Relaxed structures: F-43m InP(111)B on P63mc CdS(0001)A

4 cells of InP(111)B on 4 of CdS(0001)A, with [1-10] along [11-20]; the film is strained by −0.3% and −0.3% in the plane and +0.2% along its normal. The learned potential PET-MAD placed the film on the substrate, for up to three pairs of terminations. DFT then relaxed up to 6 Å on each side of the interface, with the rest of the substrate held and the rest of the film rigid, and the same atoms of each slab alone.

The interface (28 Cd, 28 In, 28 P and 28 S atoms), relaxed in r2SCAN+rVV10:
112
Lattice="8.2985 0 0 -4.1492 7.1867 0 0 0 60.48" pbc="T T F"
S 2.058 1.144 6.81
S -0.062 4.819 6.812
S 4.183 4.824 6.814
Cd 0.375 2.621 7.794
Cd 3.745 2.622 7.79
Cd 2.059 5.546 7.79
Cd -2.087 5.992 7.771
S -0.014 2.397 10.284
S 4.146 2.396 10.282
S -2.083 5.993 10.336
S 2.067 5.999 10.281
Cd 2.066 1.191 11.117
Cd 6.214 1.201 11.117
Cd -0.017 4.802 11.117
Cd 4.15 4.799 11.117
S 2.075 1.198 13.658
S 6.224 1.198 13.658
S 0 4.791 13.658
S 4.149 4.791 13.658
Cd 0 2.396 14.498
Cd 4.149 2.396 14.498
Cd -2.075 5.989 14.498
Cd 2.075 5.989 14.498
S 0 2.396 17.038
S 4.149 2.396 17.038
S -2.075 5.989 17.038
S 2.075 5.989 17.038
Cd 2.075 1.198 17.878
Cd 6.224 1.198 17.878
Cd 0 4.791 17.878
Cd 4.149 4.791 17.878
S 2.075 1.198 20.419
S 6.224 1.198 20.419
S 0 4.791 20.419
S 4.149 4.791 20.419
Cd 0 2.396 21.259
Cd 4.149 2.396 21.259
Cd -2.075 5.989 21.259
Cd 2.075 5.989 21.259
S 0 2.396 23.799
S 4.149 2.396 23.799
S -2.075 5.989 23.799
S 2.075 5.989 23.799
Cd 2.072 1.199 24.631
Cd 6.223 1.199 24.631
Cd -0.002 4.791 24.631
Cd 4.147 4.792 24.611
S 4.159 4.771 27.127
S 2.086 1.177 27.166
S 6.232 1.177 27.166
S 0.009 4.775 27.166
Cd 0.011 2.376 27.954
Cd 4.161 2.392 28.026
Cd -2.079 5.96 28.025
Cd 2.102 5.959 28.025
S 0.012 2.365 30.62
P 4.159 2.397 30.569
P -2.092 5.945 30.568
P 2.112 5.944 30.569
In 2.161 1.124 31.459
In 6.157 1.124 31.46
In 4.158 4.762 31.487
In 0.009 4.851 31.46
P 2.082 1.166 34.005
P 6.254 1.166 34.005
P 0.019 4.741 34.005
P 4.168 4.753 34.029
In 2.096 3.558 34.87
In 6.238 3.558 34.87
In 0.018 7.149 34.858
In 4.167 7.144 34.87
P -2.047 3.55 37.416
P 2.102 3.55 37.416
P -4.122 7.144 37.416
P 0.027 7.144 37.416
In 0.027 2.352 38.273
In 4.176 2.352 38.273
In -2.047 5.946 38.273
In 2.102 5.946 38.273
P 0.027 2.352 40.822
P 4.176 2.352 40.822
P -2.047 5.946 40.822
P 2.102 5.946 40.822
In 2.102 1.155 41.68
In 6.251 1.155 41.68
In 0.027 4.748 41.68
In 4.176 4.748 41.68
P 2.102 1.155 44.228
P 6.251 1.155 44.228
P 0.027 4.748 44.228
P 4.176 4.748 44.228
In -2.047 3.55 45.086
In 2.102 3.55 45.086
In -4.122 7.144 45.086
In 0.027 7.144 45.086
P -2.047 3.55 47.635
P 2.102 3.55 47.635
P -4.122 7.144 47.635
P 0.027 7.144 47.635
In 4.176 2.353 48.405
In -2.048 5.947 48.403
In 2.103 5.947 48.403
In 0.027 2.354 48.739
P 4.183 2.335 50.929
P -2.017 5.962 50.926
P 2.085 5.956 50.927
In 4.184 4.755 51.224
P 0.028 2.351 51.525
In 2.309 1.043 52.114
In 6.048 1.034 52.114
In 0.031 4.979 52.118
P 0.027 7.143 53.695

The strained slab of F-43m InP(111)B alone (28 In and 28 P atoms), relaxed in r2SCAN+rVV10:
56
Lattice="8.2985 0 0 -4.1492 7.1867 0 0 0 38.4" pbc="T T F"
P 4.157 2.424 7.556
P -2.128 5.909 7.553
P 2.159 5.9 7.552
In 5.825 0.912 8.646
In 0.014 5.219 8.646
In 2.498 0.913 8.654
In 4.165 4.744 8.654
P 2.059 1.168 11.161
P 6.275 1.166 11.154
P 0.019 4.705 11.155
P 4.169 4.741 11.203
In 2.11 3.556 12.029
In 6.225 3.554 12.028
In 0.017 7.138 12.016
In 4.165 7.117 12.029
P 2.103 3.537 14.577
P 6.252 3.537 14.577
P 0.028 7.131 14.577
P 4.177 7.131 14.577
In 0.028 2.339 15.435
In 4.177 2.339 15.435
In -2.047 5.933 15.435
In 2.103 5.933 15.435
P 0.028 2.339 17.984
P 4.177 2.339 17.984
P -2.047 5.933 17.984
P 2.103 5.933 17.984
In 2.103 1.142 18.841
In 6.252 1.142 18.841
In 0.028 4.735 18.841
In 4.177 4.735 18.841
P 2.103 1.142 21.39
P 6.252 1.142 21.39
P 0.028 4.735 21.39
P 4.177 4.735 21.39
In 2.103 3.537 22.248
In 6.252 3.537 22.248
In 0.028 7.131 22.248
In 4.177 7.131 22.248
P 2.103 3.537 24.797
P 6.252 3.537 24.797
P 0.028 7.131 24.797
P 4.177 7.131 24.797
In 4.177 2.34 25.567
In -2.048 5.934 25.564
In 2.104 5.934 25.565
In 0.027 2.341 25.9
P 4.183 2.322 28.091
P -2.017 5.949 28.088
P 2.085 5.943 28.089
In 4.185 4.742 28.386
P 0.029 2.338 28.687
In 2.31 1.03 29.276
In 6.049 1.022 29.276
In 0.032 4.966 29.28
P 0.028 7.13 30.857

The interface (28 Cd, 28 In, 28 P and 28 S atoms), relaxed in r2SCAN+rVV10:
112
Lattice="8.2985 0 0 -4.1492 7.1867 0 0 0 60.48" pbc="T T F"
Cd -0.048 2.397 7.447
S 4.141 4.8 8.39
S 1.915 1.289 8.746
S 6.325 1.284 8.738
S -0.015 4.652 8.74
Cd 4.113 2.538 9.406
Cd 2.184 5.932 9.409
Cd -2.212 5.951 9.419
Cd -0.032 2.423 10.148
S 4.15 2.393 12.016
S -2.072 5.99 12.024
S 2.072 5.99 12.021
S 0.003 2.391 12.519
Cd 2.075 1.198 12.941
Cd 6.224 1.198 12.941
Cd 0 4.791 12.941
Cd 4.149 4.791 12.941
S 2.075 1.198 15.482
S 6.224 1.198 15.482
S 0 4.791 15.482
S 4.149 4.791 15.482
Cd 0 2.396 16.322
Cd 4.149 2.396 16.322
Cd -2.075 5.989 16.322
Cd 2.075 5.989 16.322
S 0 2.396 18.862
S 4.149 2.396 18.862
S -2.075 5.989 18.862
S 2.075 5.989 18.862
Cd 2.075 1.198 19.702
Cd 6.224 1.198 19.702
Cd 0 4.791 19.702
Cd 4.149 4.791 19.702
S 2.075 1.198 22.243
S 6.224 1.198 22.243
S 0 4.791 22.243
S 4.149 4.791 22.243
Cd 0 2.396 23.082
Cd 4.149 2.396 23.082
Cd -2.075 5.989 23.082
Cd 2.075 5.989 23.082
S -0.003 2.399 25.616
S 4.163 2.399 25.615
S -2.069 5.978 25.615
S 2.08 5.987 25.606
Cd 2.078 1.197 26.427
Cd 6.227 1.188 26.444
Cd 0.012 4.796 26.444
Cd 4.145 4.795 26.444
S 2.093 1.191 28.933
S 6.242 1.148 28.986
S 0.054 4.806 28.987
S 4.129 4.807 28.986
Cd 0.064 2.362 29.944
Cd 4.127 2.363 29.941
Cd -2.054 6.031 29.941
In 2.093 5.982 29.928
P 0.028 2.385 32.444
P 4.158 2.385 32.443
P -2.056 5.996 32.442
P 2.094 5.984 32.443
In 2.092 1.194 33.32
In 6.241 1.226 33.292
In -0.011 4.772 33.292
In 4.195 4.771 33.291
P 6.253 1.182 35.841
P 0.034 4.782 35.841
P 4.174 4.782 35.841
P 2.104 1.187 35.862
In -2.046 3.582 36.703
In 2.104 3.582 36.703
In -4.12 7.176 36.703
In 0.029 7.176 36.703
P -2.046 3.582 39.252
P 2.104 3.582 39.252
P -4.12 7.176 39.252
P 0.029 7.176 39.252
In 0.029 2.385 40.109
In 4.178 2.385 40.109
In -2.046 5.978 40.109
In 2.104 5.978 40.109
P 0.029 2.385 42.658
P 4.178 2.385 42.658
P -2.046 5.978 42.658
P 2.104 5.978 42.658
In 2.104 1.187 43.516
In 6.253 1.187 43.516
In 0.029 4.78 43.516
In 4.178 4.78 43.516
P 2.104 1.187 46.065
P 6.253 1.187 46.065
P 0.029 4.78 46.065
P 4.178 4.78 46.065
In -2.046 3.582 46.922
In 2.104 3.582 46.922
In -4.12 7.176 46.922
In 0.029 7.176 46.922
P -2.038 3.572 49.461
P 2.111 3.581 49.481
P -4.119 7.18 49.46
P 0.045 7.179 49.461
In -2.037 5.977 50.269
In 0.02 2.375 50.36
In 4.201 2.375 50.358
In 2.114 5.996 50.357
P -0.214 2.239 52.948
P 4.447 2.232 52.945
P -2.033 5.974 52.877
P 2.118 6.274 52.944
In 2.114 1.359 53.063
In 0.196 4.694 53.064
In 4.037 4.689 53.063

The strained slab of F-43m InP(111)B alone (28 In and 28 P atoms), relaxed in r2SCAN+rVV10:
56
Lattice="8.2985 0 0 -4.1492 7.1867 0 0 0 35.84" pbc="T T F"
In 4.16 0 6.98
P 0.028 2.386 8
P 4.177 2.256 8.274
P -1.934 6.045 8.276
P 1.973 6.054 8.264
In 4.165 4.788 8.782
In 1.942 1.282 9.197
In 6.408 1.283 9.193
In 0.024 4.599 9.193
P 4.178 4.78 11.476
P 2.103 1.187 11.719
P 6.257 1.186 11.714
P 0.031 4.777 11.714
In -2.044 3.581 12.508
In 2.105 3.581 12.508
In -4.119 7.174 12.508
In 0.031 7.174 12.508
P -2.044 3.581 15.056
P 2.105 3.581 15.056
P -4.119 7.174 15.056
P 0.031 7.174 15.056
In 0.031 2.383 15.914
In 4.18 2.383 15.914
In -2.044 5.977 15.914
In 2.105 5.977 15.914
P 0.031 2.383 18.463
P 4.18 2.383 18.463
P -2.044 5.977 18.463
P 2.105 5.977 18.463
In 2.105 1.185 19.32
In 6.255 1.185 19.32
In 0.031 4.779 19.32
In 4.18 4.779 19.32
P 2.105 1.185 21.869
P 6.255 1.185 21.869
P 0.031 4.779 21.869
P 4.18 4.779 21.869
In -2.044 3.581 22.727
In 2.105 3.581 22.727
In -4.119 7.174 22.727
In 0.031 7.174 22.727
P -2.037 3.571 25.266
P 2.112 3.58 25.286
P -4.117 7.178 25.265
P 0.047 7.178 25.265
In -2.035 5.976 26.074
In 0.022 2.373 26.164
In 4.202 2.374 26.162
In 2.115 5.995 26.162
P 4.449 2.231 28.75
P -2.031 5.973 28.681
P 2.12 6.272 28.748
P -0.212 2.238 28.753
In 2.116 1.358 28.867
In 0.198 4.692 28.869
In 4.038 4.687 28.868

The interface (28 Cd, 28 In, 28 P and 28 S atoms), relaxed in r2SCAN+rVV10:
112
Lattice="8.2985 0 0 -4.1492 7.1867 0 0 0 60.48" pbc="T T F"
S 2.058 1.144 7.799
S -0.062 4.819 7.801
S 4.183 4.824 7.803
Cd 0.375 2.621 8.783
Cd 3.745 2.622 8.779
Cd 2.059 5.546 8.778
Cd -2.087 5.992 8.76
S -0.014 2.397 11.273
S 4.146 2.396 11.271
S -2.083 5.993 11.324
S 2.067 5.999 11.269
Cd 2.066 1.191 12.106
Cd 6.214 1.201 12.106
Cd -0.017 4.802 12.106
Cd 4.15 4.799 12.105
S 2.075 1.198 14.647
S 6.224 1.198 14.647
S 0 4.791 14.647
S 4.149 4.791 14.647
Cd 0 2.396 15.487
Cd 4.149 2.396 15.487
Cd -2.075 5.989 15.487
Cd 2.075 5.989 15.487
S 0 2.396 18.027
S 4.149 2.396 18.027
S -2.075 5.989 18.027
S 2.075 5.989 18.027
Cd 2.075 1.198 18.867
Cd 6.224 1.198 18.867
Cd 0 4.791 18.867
Cd 4.149 4.791 18.867
S 2.075 1.198 21.408
S 6.224 1.198 21.408
S 0 4.791 21.408
S 4.149 4.791 21.408
Cd 0 2.396 22.247
Cd 4.149 2.396 22.247
Cd -2.075 5.989 22.247
Cd 2.075 5.989 22.247
S 0 2.396 24.788
S 4.149 2.396 24.788
S -2.075 5.989 24.788
S 2.075 5.989 24.788
Cd -0.001 4.824 25.408
Cd 2.133 1.167 25.656
Cd 6.16 1.166 25.664
Cd 4.147 4.79 25.771
S -0.015 5.076 27.906
Cd -0.013 2.558 28.079
S 2.126 1.129 28.18
S 6.152 1.138 28.191
S 4.142 4.797 28.334
Cd 4.133 2.388 29.267
Cd 1.934 5.715 29.397
Cd -1.956 5.763 29.386
In -0.039 0.562 30.381
S 0.079 3.427 30.542
P 4.141 2.581 31.86
P -2.043 6.138 31.968
P 2.027 6.151 31.964
P 0.013 2.609 32.485
In 2.205 1.339 32.943
In 6.093 1.359 32.931
In 4.136 4.955 32.858
In -0.007 5.1 33.089
P 4.149 4.966 35.443
P 2.089 1.368 35.499
P 6.213 1.37 35.489
P 0 4.991 35.604
In 0 0.181 36.366
In 4.149 0.181 36.366
In -2.075 3.774 36.366
In 2.074 3.774 36.366
P 0 0.181 38.915
P 4.149 0.181 38.915
P -2.075 3.774 38.915
P 2.074 3.774 38.915
In 0 2.576 39.773
In 4.149 2.576 39.773
In -2.075 6.17 39.773
In 2.074 6.17 39.773
P 0 2.576 42.321
P 4.149 2.576 42.321
P -2.075 6.17 42.321
P 2.074 6.17 42.321
In 2.074 1.378 43.179
In 6.224 1.378 43.179
In 0 4.972 43.179
In 4.149 4.972 43.179
P 2.074 1.378 45.728
P 6.224 1.378 45.728
P 0 4.972 45.728
P 4.149 4.972 45.728
In 0 0.181 46.586
In 4.149 0.181 46.586
In -2.075 3.774 46.586
In 2.074 3.774 46.586
P 0.002 0.184 49.124
P 4.166 0.184 49.124
P -2.067 3.764 49.125
P 2.082 3.773 49.145
In -2.066 6.169 49.932
In -0.009 2.566 50.023
In 4.172 2.566 50.021
In 2.084 6.188 50.021
P -2.062 6.166 52.54
P -0.243 2.43 52.611
P 4.418 2.424 52.608
P 2.089 6.465 52.607
In 2.085 1.551 52.726
In 0.167 4.885 52.728
In 4.007 4.88 52.727
